Relaxed point defects in Cu2InGaSe4 (I-4)

Each is one defect in a periodic cell, named by the atoms that it adds and removes. Nearby atoms may have rearranged, and its site needn't be the most stable one. Unless it was free, the lattice is the bulk crystal's, which may come from another functional.

One Se vacancy (Cu12Ga6In6Se23, charge -2), relaxed in r2SCAN:
47
Lattice="2.8511 -8.5534 -5.7014 2.8511 8.5534 -5.7014 8.5534 -2.8511 5.7014" pbc="T T T"
Cu 5.77 -2.794 -8.509
Cu 5.493 3.121 -8.233
Se 4.276 -4.218 -7.231
Se 7.293 -1.531 -7.139
Se 4.232 1.471 -7.134
Cu 2.936 -2.875 -5.78
In 5.788 -0.1 -5.674
In 11.404 -0.015 -5.703
Cu 2.882 2.874 -5.674
In 4.88 -6.513 -5.573
Cu 8.444 -3.051 -5.622
Se 6.96 -4.462 -4.357
Se 13.089 -4.063 -4.263
Se 9.889 -1.578 -4.233
Se 4.193 -1.533 -4.201
Se 7.241 1.511 -4.197
Se 4.24 4.22 -4.202
Ga 5.763 -2.967 -2.951
Ga 5.347 -8.081 -2.944
Cu 8.508 -5.639 -2.94
Ga 11.463 -2.844 -2.877
Cu 8.583 -0.033 -2.864
Cu 2.917 0.036 -2.841
Ga 5.679 2.8 -2.793
Se 10.029 -10.001 -1.612
Se 10.104 -4.382 -1.555
Se 7.051 -1.39 -1.544
Se 1.409 -1.349 -1.497
Se 10.101 1.338 -1.514
Se 7.07 4.374 -1.502
Se 7.18 -7.003 -1.429
Se 4.43 -4.377 -1.423
Se 4.34 1.361 -1.436
In 8.606 -2.848 -0.051
Cu 5.71 -0.037 -0.03
In 8.649 2.931 -0.011
Cu 5.82 -5.739 0.056
In 2.964 -2.799 0.071
Se 7.068 1.403 1.396
Se 10.132 -7.05 1.476
Se 7.095 -4.308 1.52
Se 10.079 -1.332 1.485
Se 4.311 -1.207 1.535
Ga 8.615 -5.696 2.837
Cu 5.623 -2.795 2.78
Ga 8.575 0.126 2.809
Cu 8.621 -2.691 5.517

One Se vacancy (Cu12Ga6In6Se23, charge -1, atomic moments summing to 0.7 μB), relaxed in r2SCAN:
47
Lattice="2.8511 -8.5534 -5.7014 2.8511 8.5534 -5.7014 8.5534 -2.8511 5.7014" pbc="T T T"
Cu 5.734 -2.826 -8.483
Cu 5.424 3.174 -8.26
Se 4.282 -4.265 -7.172
Se 7.28 -1.485 -7.209
Se 4.213 1.489 -7.161
Cu 2.924 -2.86 -5.801
Cu 8.445 -2.993 -5.659
In 5.772 -0.052 -5.695
In 11.369 0.004 -5.715
Cu 2.869 2.871 -5.677
In 5.025 -6.418 -5.44
Se 6.985 -4.411 -4.368
Se 13.067 -4.091 -4.237
Se 9.87 -1.556 -4.239
Se 4.199 -1.522 -4.23
Se 7.22 1.52 -4.186
Se 4.218 4.212 -4.192
Ga 5.556 -8.308 -3.048
Ga 5.754 -2.936 -2.951
Cu 8.497 -5.644 -2.948
Ga 11.441 -2.841 -2.887
Cu 2.927 0.027 -2.856
Cu 8.573 -0.017 -2.859
Ga 5.66 2.81 -2.779
Se 10.086 -4.383 -1.57
Se 10.076 -10.004 -1.529
Se 7.101 -7.01 -1.499
Se 4.405 -4.383 -1.47
Se 7.053 -1.382 -1.546
Se 1.425 -1.326 -1.481
Se 10.091 1.345 -1.506
Se 7.062 4.374 -1.49
Se 4.317 1.354 -1.419
In 8.603 -2.843 -0.053
Cu 0.115 0.151 -0.093
Cu 5.771 -5.74 0.033
Cu 5.725 -0.015 -0.038
In 8.633 2.916 -0.001
In 2.936 -2.844 0.052
Se 10.083 -6.999 1.443
Se 7.072 1.389 1.426
Se 7.079 -4.32 1.493
Se 4.408 -1.304 1.511
Se 10.08 -1.342 1.488
Ga 8.589 0.099 2.824
Ga 8.585 -5.665 2.861
Cu 5.706 -2.833 2.856

One Ga vacancy (Cu12Ga5In6Se24, charge -3), loosely relaxed in r2SCAN:
47
Lattice="2.8511 -8.5534 -5.7014 2.8511 8.5534 -5.7014 8.5534 -2.8511 5.7014" pbc="T T T"
Cu 5.741 -2.918 -8.622
Ga 8.551 -0.044 -8.559
Cu 5.692 2.851 -8.5
Se 4.207 -4.196 -7.172
Se 7.203 -1.535 -7.195
Se 4.186 1.512 -7.137
In 5.782 -5.827 -5.784
Cu 2.854 -2.852 -5.693
Cu 8.655 -2.892 -5.745
In 11.392 -0.012 -5.705
Cu 8.527 2.741 -5.657
Cu 2.858 8.542 -5.692
In 5.844 0.069 -5.633
Cu 2.872 2.97 -5.642
In 5.574 5.624 -5.615
Se 4.186 -7.201 -4.188
Se 7.199 -4.193 -4.245
Se 12.922 -4.209 -4.194
Se 4.201 -1.488 -4.231
Se 9.902 -1.512 -4.191
Se 7.166 1.566 -4.127
Se 4.255 4.123 -4.118
Cu 8.567 -5.699 -2.898
Ga 5.678 -2.872 -2.869
Cu 8.518 0.044 -2.927
Ga 11.449 -2.837 -2.843
Cu 2.902 0.027 -2.772
Ga 11.361 2.849 -2.828
Cu 8.5 5.683 -2.764
Se 4.419 1.409 -1.589
Se 6.99 4.306 -1.573
Se 10.072 -10.057 -1.5
Se 7.063 -7.043 -1.522
Se 4.356 -4.355 -1.458
Se 10.056 -4.358 -1.499
Se 1.342 -1.342 -1.511
Se 7.033 -1.342 -1.51
Se 10.026 1.339 -1.484
Cu 5.587 0.038 -0.054
In 8.478 2.973 -0.088
In 8.534 -2.836 0.003
Se 7.057 1.337 1.446
Se 10.053 -7.047 1.502
Se 7.02 -4.357 1.483
Se 4.359 -1.363 1.475
Se 10.078 -1.344 1.487
Ga 8.571 0.031 2.835

One Ga vacancy (Cu12Ga5In6Se24, charge -2, atomic moments summing to 0.8 μB), loosely relaxed in r2SCAN:
47
Lattice="2.8511 -8.5534 -5.7014 2.8511 8.5534 -5.7014 8.5534 -2.8511 5.7014" pbc="T T T"
Cu 5.716 -2.905 -8.602
Ga 8.55 -0.038 -8.557
Cu 5.696 2.85 -8.509
Se 4.21 -4.201 -7.165
Se 7.201 -1.531 -7.19
Se 4.188 1.514 -7.147
In 5.789 -5.837 -5.777
Cu 8.65 -2.886 -5.759
Cu 2.855 -2.851 -5.693
In 11.402 -0.005 -5.704
Cu 8.529 2.749 -5.674
Cu 2.863 2.955 -5.661
Cu 2.855 8.543 -5.698
In 5.824 0.07 -5.625
In 5.601 5.626 -5.62
Se 7.206 -4.193 -4.25
Se 4.186 -7.205 -4.189
Se 12.925 -4.202 -4.192
Se 4.198 -1.488 -4.224
Se 9.896 -1.515 -4.201
Se 7.2 1.56 -4.137
Se 4.211 4.142 -4.141
Cu 8.56 -5.704 -2.905
Ga 5.688 -2.871 -2.871
Cu 8.532 0.027 -2.906
Ga 11.434 -2.844 -2.831
Cu 2.898 0.032 -2.769
Ga 11.378 2.854 -2.821
Cu 8.503 5.682 -2.776
Se 4.428 1.406 -1.598
Se 6.989 4.315 -1.584
Se 10.07 -10.061 -1.499
Se 7.064 -7.042 -1.521
Se 4.361 -4.359 -1.465
Se 10.051 -4.37 -1.499
Se 1.352 -1.34 -1.497
Se 7.035 -1.337 -1.506
Se 10.018 1.348 -1.477
Cu 5.584 0.027 -0.064
In 8.462 2.98 -0.067
In 8.539 -2.844 0.01
Se 7.049 1.33 1.447
Se 10.06 -7.044 1.507
Se 7.025 -4.358 1.491
Se 4.363 -1.361 1.478
Se 10.076 -1.345 1.492
Ga 8.566 0.03 2.844

One In vacancy (Cu12Ga6In5Se24, charge -3), relaxed in r2SCAN:
47
Lattice="2.8511 -8.5534 -5.7014 2.8511 8.5534 -5.7014 8.5534 -2.8511 5.7014" pbc="T T T"
Cu 5.705 -0.001 -11.381
Cu 5.818 -2.795 -8.472
Ga 8.474 -0.113 -8.489
Cu 5.607 2.795 -8.47
Se 4.202 -4.177 -7.194
Se 7.089 -1.347 -7.07
Se 4.301 1.371 -7.075
Cu 8.459 -2.781 -5.78
Cu 2.933 2.799 -5.774
In 5.729 -5.714 -5.709
In 11.369 0.015 -5.684
In 5.707 5.659 -5.708
Cu 2.914 -2.773 -5.64
Cu 8.497 2.758 -5.639
Se 4.345 -1.393 -4.347
Se 7.063 1.385 -4.35
Se 4.202 -7.193 -4.204
Se 7.208 -4.181 -4.21
Se 12.917 -4.195 -4.187
Se 9.867 -1.512 -4.221
Se 4.183 4.196 -4.197
Ga 5.807 2.776 -2.957
Ga 5.578 -2.794 -2.938
Cu 2.921 -0.117 -2.928
Cu 8.483 0.087 -2.934
Ga 11.411 2.829 -2.856
Cu 8.543 5.688 -2.852
Cu 8.551 -5.688 -2.846
Ga 11.467 -2.723 -2.787
Se 10.053 -10.057 -1.493
Se 7.041 -7.053 -1.521
Se 4.37 -4.39 -1.499
Se 10.078 -4.354 -1.506
Se 7.051 -1.358 -1.523
Se 1.35 -1.342 -1.501
Se 4.358 1.338 -1.528
Se 10.053 1.321 -1.502
Se 7.012 4.371 -1.497
In 8.55 -2.859 -0.024
Cu 5.718 0.001 -0.032
In 8.575 2.898 -0.028
Se 10.093 -7.043 1.482
Se 7.035 -4.385 1.479
Se 10.083 -1.354 1.477
Se 4.368 -1.344 1.468
Se 7.058 1.357 1.472
Ga 8.581 0.001 2.836

One In vacancy (Cu12Ga6In5Se24, charge -2, atomic moments summing to 0.8 μB), relaxed in r2SCAN:
47
Lattice="2.8511 -8.5534 -5.7014 2.8511 8.5534 -5.7014 8.5534 -2.8511 5.7014" pbc="T T T"
Cu 5.708 -0.002 -11.387
Cu 5.815 -2.805 -8.493
Ga 8.476 -0.093 -8.491
Cu 5.607 2.799 -8.489
Se 4.204 -4.172 -7.196
Se 7.094 -1.38 -7.088
Se 4.299 1.405 -7.087
Cu 8.472 -2.793 -5.771
Cu 2.913 2.811 -5.77
In 5.734 -5.712 -5.713
In 11.376 0.012 -5.685
In 5.714 5.671 -5.707
Cu 2.917 -2.773 -5.64
Cu 8.489 2.761 -5.65
Se 4.35 -1.389 -4.357
Se 7.069 1.392 -4.348
Se 4.2 -7.19 -4.21
Se 7.207 -4.176 -4.207
Se 12.922 -4.194 -4.191
Se 9.87 -1.511 -4.21
Se 4.194 4.189 -4.202
Ga 5.578 -2.785 -2.928
Cu 2.923 -0.12 -2.934
Cu 8.48 0.081 -2.937
Ga 5.81 2.773 -2.939
Ga 11.416 2.835 -2.85
Cu 8.549 5.686 -2.861
Cu 8.545 -5.689 -2.849
Ga 11.466 -2.752 -2.778
Se 10.054 -10.062 -1.492
Se 7.04 -7.05 -1.512
Se 4.365 -4.387 -1.501
Se 10.073 -4.363 -1.501
Se 7.052 -1.354 -1.517
Se 1.356 -1.337 -1.5
Se 4.357 1.334 -1.53
Se 10.046 1.315 -1.506
Se 7.021 4.383 -1.497
In 8.546 -2.861 -0.013
Cu 5.708 -0.005 -0.033
In 8.563 2.89 -0.013
Se 10.095 -7.038 1.481
Se 7.032 -4.392 1.479
Se 10.084 -1.354 1.483
Se 4.365 -1.341 1.48
Se 7.047 1.351 1.475
Ga 8.574 0.003 2.846

One interstitial Se atom (Cu12Ga6In6Se25, charge -2), loosely relaxed in r2SCAN:
49
Lattice="2.8511 -8.5534 -5.7014 2.8511 8.5534 -5.7014 8.5534 -2.8511 5.7014" pbc="T T T"
Ga 8.58 -0.126 -8.423
Cu 5.984 -3.248 -8.131
Se 4.193 1.488 -7.232
Se 7.211 -1.575 -7.045
Se 4.433 -4.484 -6.725
In 5.631 -0.018 -5.687
Cu 8.618 2.757 -5.722
In 5.688 5.621 -5.741
Cu 2.947 -2.97 -5.628
Cu 8.595 -2.899 -5.586
In 11.511 -0.467 -5.63
In 5.96 -5.955 -5.387
Se 12.388 -2.997 -4.993
Se 4.172 -1.522 -4.15
Se 7.172 1.515 -4.226
Se 4.193 4.122 -4.249
Se 4.238 -7.394 -4.109
Se 7.342 -4.245 -4.028
Se 9.577 -1.373 -3.991
Se 12.491 -5.781 -3.547
Cu 2.878 -5.771 -2.892
Ga 11.26 -2.795 -2.899
Cu 2.735 0.046 -2.928
Ga 11.378 2.729 -2.921
Ga 5.691 2.859 -2.877
Ga 5.709 -2.9 -2.84
Cu 8.601 -5.863 -2.704
Cu 8.301 0.103 -2.678
Se 1.361 -1.435 -1.587
Se 4.31 1.299 -1.596
Se 7.008 4.454 -1.596
Se 4.38 -4.461 -1.506
Se 9.985 1.368 -1.504
Se 7.137 -7.25 -1.365
Se 10.147 -4.441 -1.433
Se 6.941 -1.408 -1.389
Cu 0.24 0.23 -0.335
Cu 11.408 0.003 -0.111
In 8.605 -2.888 -0.005
Cu 5.451 -0.107 -0.048
In 8.44 2.956 -0.045
Se 6.729 1.355 1.249
Se 10.04 -7.172 1.447
Se 10.066 -1.261 1.394
Se 7.053 -4.398 1.469
Se 4.297 -1.45 1.508
Ga 8.707 0.523 2.574
Cu 5.863 -2.758 2.84
Se 7.467 -1.227 3.839

One interstitial Se atom (Cu12Ga6In6Se25, charge -1, atomic moments summing to 0.8 μB), loosely relaxed in r2SCAN:
49
Lattice="2.8511 -8.5534 -5.7014 2.8511 8.5534 -5.7014 8.5534 -2.8511 5.7014" pbc="T T T"
Cu 5.722 2.793 -8.581
Ga 8.589 -0.108 -8.46
Cu 6.017 -3.276 -8.135
Se 4.194 1.476 -7.239
Se 7.231 -1.564 -7.073
Se 4.386 -4.45 -6.754
In 11.463 -0.379 -5.662
In 5.636 -0.034 -5.694
Cu 8.604 2.774 -5.721
In 5.696 5.641 -5.741
Cu 2.905 -2.956 -5.625
Cu 8.592 -2.899 -5.613
In 5.98 -5.947 -5.442
Se 12.384 -3.175 -4.979
Se 4.213 4.105 -4.263
Se 4.168 -1.525 -4.157
Se 7.183 1.498 -4.245
Se 4.245 -7.343 -4.127
Se 7.324 -4.228 -4.061
Se 9.622 -1.383 -4.048
Se 12.544 -5.729 -3.483
Ga 11.268 -2.804 -2.889
Cu 2.743 0.035 -2.921
Ga 5.711 2.841 -2.894
Ga 11.377 2.756 -2.915
Ga 5.702 -2.895 -2.836
Cu 8.587 -5.812 -2.714
Cu 8.344 0.084 -2.724
Se 1.353 -1.417 -1.57
Se 4.332 1.282 -1.602
Se 7.001 4.413 -1.586
Se 4.373 -4.445 -1.503
Se 10.013 1.338 -1.51
Se 7.11 -7.205 -1.396
Se 10.113 -4.41 -1.418
Se 6.968 -1.39 -1.417
Cu 0.207 0.218 -0.273
Cu 11.411 -0.025 -0.093
In 8.466 2.885 -0.07
In 8.576 -2.866 0.023
Cu 5.506 -0.079 -0.04
Se 6.765 1.364 1.302
Se 10.051 -1.247 1.436
Se 10.033 -7.165 1.458
Se 7.036 -4.393 1.479
Se 4.319 -1.438 1.499
Ga 8.682 0.484 2.641
Cu 5.815 -2.789 2.856
Se 7.406 -1.274 3.909

One interstitial Ga atom (Cu12Ga7In6Se24, charge +3), relaxed in r2SCAN:
49
Lattice="2.8511 -8.5534 -5.7014 2.8511 8.5534 -5.7014 8.5534 -2.8511 5.7014" pbc="T T T"
Cu 5.772 -2.84 -8.543
Cu 5.686 2.822 -8.467
Se 4.303 -4.198 -7.182
Se 7.204 -1.462 -7.196
Se 4.127 1.592 -7.104
Cu 2.88 -8.491 -5.665
In 5.759 -5.775 -5.694
Cu 2.912 -2.917 -5.712
Cu 8.542 -2.737 -5.678
In 11.371 0.02 -5.656
In 5.725 0.059 -5.709
Cu 8.589 2.793 -5.703
Se 7.25 -4.182 -4.262
Se 4.181 -1.502 -4.26
Se 4.199 -7.174 -4.175
Se 7.258 1.494 -4.167
Se 4.174 4.211 -4.243
Se 13.011 -4.094 -4.117
Se 9.861 -1.449 -4.13
Ga 5.571 -3.001 -3.004
Ga 5.712 -8.552 -2.876
Ga 5.716 2.882 -2.904
Cu 8.467 -5.615 -2.786
Ga 11.434 -2.762 -2.831
Cu 3.013 -0.093 -2.732
Cu 8.553 0.024 -2.641
Se 10.183 -4.469 -1.577
Se 7.075 -7.052 -1.518
Se 4.366 -4.405 -1.461
Se 7.045 -1.524 -1.504
Se 1.357 -1.258 -1.481
Se 4.455 1.334 -1.502
Se 10.056 1.579 -1.474
Se 6.964 4.5 -1.549
Se 10.002 -10.098 -1.432
In 8.533 -3.208 -0.082
Ga 8.574 0.001 -0.087
In 2.869 -2.828 -0.016
Cu 5.843 -0.014 0.005
Cu 11.196 0.054 0.049
In 8.573 3.261 -0.014
Se 10.141 -7.075 1.488
Se 6.985 -4.405 1.543
Se 9.938 -1.437 1.514
Se 4.391 -1.304 1.453
Se 7.194 1.403 1.485
Ga 8.73 -5.6 2.732
Cu 5.684 -2.799 2.825
Ga 8.555 -0.017 3.089

One interstitial In atom (Cu12Ga6In7Se24, charge +3), loosely relaxed in r2SCAN:
49
Lattice="2.8511 -8.5534 -5.7014 2.8511 8.5534 -5.7014 8.5534 -2.8511 5.7014" pbc="T T T"
Cu 5.743 -2.793 -8.569
Ga 8.449 0.089 -8.477
Cu 5.629 2.875 -8.53
Se 7.195 -1.492 -7.17
Se 4.161 1.538 -7.163
Se 4.377 -4.079 -7.06
In 5.592 5.628 -5.754
Cu 8.531 -2.793 -5.677
In 5.692 0.026 -5.696
Cu 8.482 2.863 -5.71
In 5.78 -5.735 -5.598
Cu 2.91 -2.851 -5.617
In 11.297 0.068 -5.641
Se 4.131 -7.154 -4.189
Se 12.974 -4.18 -4.242
Se 7.224 -4.129 -4.173
Se 9.865 -1.511 -4.177
Se 4.163 -1.435 -4.174
Se 7.228 1.509 -4.194
Se 4.129 4.17 -4.188
Ga 5.61 -2.863 -2.867
Ga 11.49 -2.803 -2.918
Cu 2.761 0.052 -2.867
Ga 5.705 2.85 -2.885
Cu 8.495 -5.665 -2.844
Cu 8.558 0.02 -2.843
Ga 11.423 2.842 -2.818
Cu 8.459 5.566 -2.807
Se 10.274 -4.533 -1.661
Se 7.016 -6.98 -1.49
Se 4.312 -4.375 -1.5
Se 7.107 -1.4 -1.508
Se 1.32 -1.306 -1.507
Se 4.321 1.348 -1.534
Se 10.054 1.334 -1.499
Se 10.089 -9.977 -1.412
Se 6.978 4.357 -1.441
In 8.761 -3.139 -0.281
Cu 5.629 0.039 -0.076
Cu 0.048 0.008 0.012
Cu 11.339 -0.016 0.031
In 8.611 2.896 -0.041
Se 7.055 -4.373 1.413
In 7.019 -1.452 1.437
Se 10.054 -7.02 1.487
Se 4.185 -1.329 1.492
Se 9.934 -1.342 1.469
Se 7.08 1.411 1.559
Ga 8.703 0.216 3.077

One interstitial In atom (Cu12Ga6In7Se24, charge +1), loosely relaxed in r2SCAN:
49
Lattice="2.8511 -8.5534 -5.7014 2.8511 8.5534 -5.7014 8.5534 -2.8511 5.7014" pbc="T T T"
Cu 5.745 -0.042 -11.322
Cu 5.699 -2.834 -8.513
Ga 8.368 0.106 -8.455
Cu 5.659 2.906 -8.433
Se 4.217 -4.165 -7.166
Se 7.174 -1.509 -7.136
Se 4.179 1.519 -7.15
In 5.626 5.695 -5.75
In 5.673 -5.74 -5.667
Cu 8.546 -2.82 -5.665
In 5.657 -0.003 -5.65
Cu 8.551 2.8 -5.745
In 11.362 0.028 -5.636
Cu 2.872 2.841 -5.644
Se 7.207 -4.202 -4.231
Se 12.93 -4.184 -4.155
Se 4.133 -1.515 -4.198
Se 9.89 -1.51 -4.189
Se 7.212 1.534 -4.234
Se 4.17 4.25 -4.206
Se 4.056 -7.099 -4.135
Ga 5.672 -2.862 -2.906
Cu 8.594 0.076 -2.92
Ga 5.729 2.926 -2.924
Cu 8.525 -5.659 -2.849
Ga 11.4 -2.843 -2.815
Cu 2.838 -0.033 -2.816
Ga 11.475 2.69 -2.816
Cu 9.093 5.161 -2.369
Se 7.124 -1.346 -1.671
Se 4.352 1.443 -1.6
Se 7.064 -7.048 -1.516
Se 10.047 -4.37 -1.484
Se 1.27 -1.356 -1.531
Se 7.041 4.427 -1.489
Se 4.378 -4.333 -1.449
Se 10.064 1.281 -1.442
Se 10.135 -10.012 -1.341
Cu 6.049 0.368 -0.389
Cu 11.388 -5.7 -0.011
In 8.577 -2.853 0.034
In 8.622 2.924 -0.038
Se 3.849 -0.797 1.079
Se 10.131 -7.091 1.493
Se 7.153 -4.618 1.484
In 6.293 -1.565 1.456
Se 10.132 -1.353 1.528
Se 7.083 1.443 1.503
Ga 8.638 0.025 2.858

One interstitial In atom (Cu12Ga6In7Se24, charge +2, atomic moments summing to 0.8 μB), loosely relaxed in r2SCAN:
49
Lattice="2.8511 -8.5534 -5.7014 2.8511 8.5534 -5.7014 8.5534 -2.8511 5.7014" pbc="T T T"
Cu 5.742 -0.025 -11.353
Cu 5.701 -2.818 -8.528
Ga 8.359 0.117 -8.455
Cu 5.626 2.908 -8.466
Se 4.26 -4.157 -7.148
Se 7.183 -1.514 -7.149
Se 4.179 1.518 -7.149
In 5.595 5.668 -5.781
In 5.711 -5.744 -5.661
Cu 2.869 -2.868 -5.684
Cu 8.55 -2.818 -5.672
In 5.669 -0.006 -5.658
Cu 2.863 2.85 -5.663
Cu 8.521 2.803 -5.742
In 11.313 0.036 -5.626
Se 4.051 -7.094 -4.159
Se 7.215 -4.187 -4.218
Se 12.94 -4.178 -4.182
Se 4.15 -1.509 -4.187
Se 9.866 -1.52 -4.166
Se 7.228 1.51 -4.214
Se 4.162 4.242 -4.205
Ga 5.657 -2.88 -2.889
Cu 8.566 0.037 -2.857
Ga 5.741 2.925 -2.932
Cu 8.511 -5.664 -2.848
Ga 11.423 -2.838 -2.832
Cu 2.855 0.001 -2.826
Ga 11.451 2.75 -2.823
Cu 9.079 5.193 -2.386
Se 7.118 -1.4 -1.562
Se 4.385 1.435 -1.592
Se 7.043 -7.032 -1.515
Se 4.349 -4.355 -1.468
Se 10.115 -4.43 -1.528
Se 1.281 -1.323 -1.55
Se 10.063 1.302 -1.461
Se 7.051 4.421 -1.483
Se 10.122 -9.979 -1.373
Cu 6.002 0.31 -0.297
In 8.7 -2.92 -0.031
In 8.615 2.905 -0.025
Se 3.859 -0.846 1.086
Se 7.122 -4.527 1.423
Se 10.086 -7.062 1.485
In 6.278 -1.563 1.493
Se 10.106 -1.342 1.514
Se 7.085 1.43 1.537
Ga 8.674 0.068 2.883

Se in place of one Cu atom (Cu11Ga6In6Se25, charge +3), loosely relaxed in r2SCAN:
48
Lattice="2.8511 -8.5534 -5.7014 2.8511 8.5534 -5.7014 8.5534 -2.8511 5.7014" pbc="T T T"
Cu 5.619 2.948 -8.514
Cu 5.724 -3.006 -8.408
Ga 8.66 -0.041 -8.445
Se 4.114 -4.216 -7.155
Se 7.213 -1.535 -7.193
Se 4.189 1.559 -7.161
In 5.716 -5.687 -5.756
Cu 8.545 -2.868 -5.707
In 5.727 0.005 -5.703
In 5.71 5.687 -5.696
Se 3.292 8.031 -5.222
Se 4.195 -1.515 -4.269
Se 7.213 -4.199 -4.23
Se 9.855 -1.476 -4.24
Se 7.231 1.526 -4.228
Se 4.176 4.189 -4.214
Se 4.258 -7.116 -4.002
Se 12.752 -4.389 -3.894
Cu 2.912 0.091 -3.009
Cu 8.534 -5.7 -2.873
Ga 5.706 -2.839 -2.857
Cu 8.54 0.013 -2.871
Ga 11.339 2.83 -2.915
Ga 5.722 2.869 -2.867
Ga 11.293 -2.736 -2.759
Se 1.539 -1.423 -1.754
Se 10.003 -10.046 -1.624
Se 7.09 -7.004 -1.464
Se 4.381 -4.38 -1.517
Se 10.001 -4.352 -1.494
Se 7.046 -1.303 -1.521
Se 4.351 1.346 -1.549
Se 10.039 1.341 -1.511
Se 7.04 4.432 -1.542
Cu 5.705 0.041 -0.062
In 8.511 2.89 -0.067
In 8.598 -8.593 -0.037
Cu 5.696 -5.72 -0.031
Cu 11.353 -5.668 -0.026
In 8.505 -2.836 0.02
Cu 11.378 0.029 -0.012
Se 10.049 -7.021 1.449
Se 4.369 -1.287 1.414
Se 7.001 1.405 1.421
Se 6.973 -4.352 1.466
Se 10.027 -1.287 1.456
Cu 5.651 -2.798 2.768
Ga 8.466 0.034 2.811

Se in place of one Cu atom (Cu11Ga6In6Se25, charge +1), loosely relaxed in r2SCAN:
48
Lattice="2.8511 -8.5534 -5.7014 2.8511 8.5534 -5.7014 8.5534 -2.8511 5.7014" pbc="T T T"
Se 5.141 2.387 -8.964
Cu 5.694 -2.866 -8.559
Ga 8.645 -0.069 -8.5
Se 4.212 -4.18 -7.17
Se 7.205 -1.544 -7.212
Se 3.956 1.344 -7.072
In 5.756 -5.651 -5.684
Cu 8.539 -2.856 -5.7
Cu 2.932 -2.781 -5.7
In 11.393 -0.065 -5.708
In 5.825 -0.013 -5.652
Se 4.338 -7.45 -4.359
Se 7.247 -4.178 -4.169
Se 12.901 -4.224 -4.207
Se 4.243 -1.456 -4.194
Se 9.845 -1.503 -4.202
Se 7.26 1.589 -4.222
Se 4.225 4.23 -4.215
Ga 11.27 -2.985 -2.91
Cu 8.578 0.078 -2.876
Cu 8.504 -5.756 -2.831
Ga 5.773 -2.782 -2.801
Cu 2.912 0.039 -2.843
Ga 5.707 2.87 -2.838
Cu 8.554 5.733 -2.801
Se 10.102 -10.081 -1.468
Se 7.023 -7.061 -1.459
Se 9.989 -4.433 -1.459
Se 4.467 -4.281 -1.51
Se 1.429 -1.338 -1.513
Se 7.12 -1.248 -1.494
Se 4.387 1.353 -1.465
Se 10.071 1.374 -1.495
Se 7.05 4.382 -1.478
Cu 11.393 5.559 -0.071
Cu 5.741 -5.605 -0.015
In 2.944 -2.868 -0.015
In 8.558 -2.805 0.012
Cu 5.74 0 0.007
In 8.518 2.834 0.008
Cu 11.357 0.087 0.068
Se 9.904 -6.825 1.363
Se 7.021 -4.281 1.512
Se 4.432 -1.35 1.496
Se 10.093 -1.326 1.523
Se 7.036 1.34 1.528
Ga 8.495 -5.575 2.92
Ga 8.562 0.011 2.873

Se in place of one Ga atom (Cu12Ga5In6Se25, charge +1), relaxed in r2SCAN:
48
Lattice="2.8511 -8.5534 -5.7014 2.8511 8.5534 -5.7014 8.5534 -2.8511 5.7014" pbc="T T T"
Cu 5.697 0.019 -11.38
Cu 5.655 -2.811 -8.531
Cu 5.692 2.854 -8.524
Se 4.186 -4.185 -7.188
Se 7.223 -1.529 -7.202
Se 4.189 1.527 -7.17
In 5.671 -5.71 -5.688
Cu 8.559 -2.857 -5.687
In 5.677 -0.045 -5.728
Se 7.375 1.356 -4.288
Se 4.039 4.351 -4.301
Se 4.168 -7.204 -4.183
Se 7.222 -4.21 -4.218
Se 12.917 -4.166 -4.2
Se 4.18 -1.525 -4.204
Se 9.915 -1.527 -4.22
Ga 5.697 -8.545 -2.851
Cu 8.56 -5.7 -2.851
Ga 5.707 -2.869 -2.86
Cu 2.799 -0.032 -2.859
Se 5.727 2.821 -2.912
Ga 11.405 -2.852 -2.823
Cu 8.613 -0.066 -2.833
Se 10.082 -10.052 -1.488
Se 7.067 -7.045 -1.509
Se 4.363 -4.378 -1.485
Se 10.062 -4.381 -1.491
Se 7.048 -1.353 -1.5
Se 1.306 -1.322 -1.49
Se 10.039 1.349 -1.505
Se 4.254 1.172 -1.414
Se 7.143 4.501 -1.438
In 8.572 -8.544 0.001
Cu 5.724 -5.738 -0.013
Cu 11.395 -5.709 0.012
In 8.558 -2.865 -0.01
In 2.864 -2.818 -0.043
Cu 5.711 -0.025 0.022
Cu 11.379 0.04 -0.004
In 8.569 2.857 0.026
Se 10.074 -7.05 1.507
Se 7.033 -4.361 1.484
Se 4.361 -1.343 1.5
Se 10.066 -1.343 1.475
Se 7.035 1.348 1.489
Ga 8.553 -5.702 2.838
Cu 5.75 -2.818 2.847
Ga 8.565 0.004 2.835

Se in place of one In atom (Cu12Ga6In5Se25, charge +1), relaxed in r2SCAN:
48
Lattice="2.8511 -8.5534 -5.7014 2.8511 8.5534 -5.7014 8.5534 -2.8511 5.7014" pbc="T T T"
Cu 5.702 0.001 -11.387
Cu 5.729 -2.869 -8.535
Cu 5.699 2.852 -8.532
Se 4.192 -4.199 -7.192
Se 7.26 -1.601 -7.203
Se 4.173 1.598 -7.205
Se 5.715 -0.03 -5.752
In 5.699 -5.717 -5.702
Cu 2.858 -2.857 -5.68
Cu 8.599 -2.866 -5.705
Cu 8.545 2.851 -5.685
Se 4.184 -7.216 -4.194
Se 7.23 -4.208 -4.219
Se 12.938 -4.194 -4.193
Se 4.144 -1.532 -4.199
Se 9.895 -1.501 -4.202
Se 7.239 1.525 -4.218
Se 4.185 4.201 -4.226
Ga 5.72 -8.552 -2.858
Ga 5.728 -2.858 -2.864
Cu 2.838 -0.022 -2.866
Cu 8.543 0.029 -2.875
Cu 8.554 -5.708 -2.84
Ga 11.406 -2.855 -2.849
Ga 5.67 2.847 -2.849
Cu 8.569 5.695 -2.84
Se 10.065 -10.079 -1.488
Se 7.046 -7.039 -1.486
Se 4.364 -4.354 -1.498
Se 10.065 -4.372 -1.49
Se 1.338 -1.328 -1.492
Se 7.041 -1.324 -1.508
Se 4.349 1.316 -1.501
Se 10.045 1.335 -1.507
Se 7.06 4.347 -1.514
In 8.562 -8.558 -0.008
In 8.545 -2.852 -0.017
In 2.864 -2.832 -0.005
Cu 5.701 -0.004 0.004
Cu 11.376 -0.003 -0.011
In 8.551 2.847 0.024
Se 10.082 -7.053 1.5
Se 7.034 -4.36 1.491
Se 4.385 -1.351 1.504
Se 10.053 -1.342 1.49
Se 7.025 1.339 1.496
Ga 8.559 -5.702 2.845
Ga 8.541 -0.002 2.852
